Relaxed structures: Nb11Ru

In Nb11Ru, every Nb atom was replaced by Hf or W. Each began in the structure of Nb11Ru, and the atoms and the lattice relaxed within its symmetry.

Nb11Ru (Immm), relaxed in SOGGA (VASP):
{"group": "Immm", "cell": {"a": 4.59, "b": 6.477, "c": 13.654}, "sites": [["Nb", "2a", 0, 0, 0], ["Nb", "4h", 0, 0.2448, 0.5], ["Nb", "4i", 0, 0, 0.3337], ["Nb", "4j", 0, 0.5, 0.3344], ["Nb", "8l", 0, 0.2529, 0.164], ["Ru", "2d", 0, 0.5, 0]]}

Hf11Ru (Immm), relaxed in PBEsol (GPAW):
{"group": "Immm", "cell": {"a": 4.715, "b": 7.39, "c": 14.346}, "sites": [["Hf", "2a", 0, 0, 0], ["Hf", "4h", 0, 0.2232, 0.5], ["Hf", "4i", 0, 0, 0.3034], ["Hf", "4j", 0, 0.5, 0.341], ["Hf", "8l", 0, 0.2819, 0.1489], ["Ru", "2d", 0, 0.5, 0]]}

Hf11Ru (Immm), relaxed in SOGGA (VASP):
{"group": "Immm", "cell": {"a": 4.702, "b": 7.348, "c": 14.29}, "sites": [["Hf", "2a", 0, 0, 0], ["Hf", "4h", 0, 0.2234, 0.5], ["Hf", "4i", 0, 0, 0.3039], ["Hf", "4j", 0, 0.5, 0.3407], ["Hf", "8l", 0, 0.2819, 0.1489], ["Ru", "2d", 0, 0.5, 0]]}

W11Ru (Immm), relaxed in PBEsol (GPAW):
{"group": "Immm", "cell": {"a": 4.442, "b": 6.301, "c": 13.321}, "sites": [["Ru", "2d", 0, 0.5, 0], ["W", "2a", 0, 0, 0], ["W", "4h", 0, 0.2535, 0.5], ["W", "4i", 0, 0, 0.3363], ["W", "4j", 0, 0.5, 0.3326], ["W", "8l", 0, 0.2484, 0.1673]]}

W11Ru (Immm), relaxed in SOGGA (VASP):
{"group": "Immm", "cell": {"a": 4.435, "b": 6.29, "c": 13.3}, "sites": [["Ru", "2d", 0, 0.5, 0], ["W", "2a", 0, 0, 0], ["W", "4h", 0, 0.2533, 0.5], ["W", "4i", 0, 0, 0.3362], ["W", "4j", 0, 0.5, 0.3327], ["W", "8l", 0, 0.2485, 0.1672]]}

Hf11Ru (Immm), held on the lattice of Nb11Ru, relaxed in r2SCAN (VASP):
{"group": "Immm", "cell": {"a": 4.67, "b": 6.556, "c": 13.724}, "sites": [["Hf", "2a", 0, 0, 0], ["Hf", "4h", 0, 0.2288, 0.5], ["Hf", "4i", 0, 0, 0.3123], ["Hf", "4j", 0, 0.5, 0.3369], ["Hf", "8l", 0, 0.2748, 0.1526], ["Ru", "2d", 0, 0.5, 0]]}

Hf11Ru (Immm), held on the lattice of Nb11Ru, relaxed in PBEsol (GPAW):
{"group": "Immm", "cell": {"a": 4.603, "b": 6.491, "c": 13.674}, "sites": [["Hf", "2a", 0, 0, 0], ["Hf", "4h", 0, 0.229, 0.5], ["Hf", "4i", 0, 0, 0.3163], ["Hf", "4j", 0, 0.5, 0.336], ["Hf", "8l", 0, 0.2703, 0.155], ["Ru", "2d", 0, 0.5, 0]]}

Hf11Ru (Immm), held on the lattice of Nb11Ru, relaxed in SOGGA (VASP):
{"group": "Immm", "cell": {"a": 4.59, "b": 6.477, "c": 13.654}, "sites": [["Hf", "2a", 0, 0, 0], ["Hf", "4h", 0, 0.2291, 0.5], ["Hf", "4i", 0, 0, 0.3161], ["Hf", "4j", 0, 0.5, 0.3361], ["Hf", "8l", 0, 0.2707, 0.1548], ["Ru", "2d", 0, 0.5, 0]]}
